Relaxed crystal structures

LaSn (P4/mmm), relaxed in PBE:
{"group": "P4/mmm", "cell": {"a": 3.63, "c": 4.591}, "sites": [["La", "1a", 0, 0, 0], ["Sn", "1d", 0.5, 0.5, 0.5]]}

SrPb (P4/mmm), relaxed in PBE:
{"group": "P4/mmm", "cell": {"a": 3.782, "c": 4.833}, "sites": [["Sr", "1a", 0, 0, 0], ["Pb", "1d", 0.5, 0.5, 0.5]]}

BaPb (P4/mmm), relaxed in PBE:
{"group": "P4/mmm", "cell": {"a": 3.909, "c": 5.073}, "sites": [["Ba", "1a", 0, 0, 0], ["Pb", "1d", 0.5, 0.5, 0.5]]}
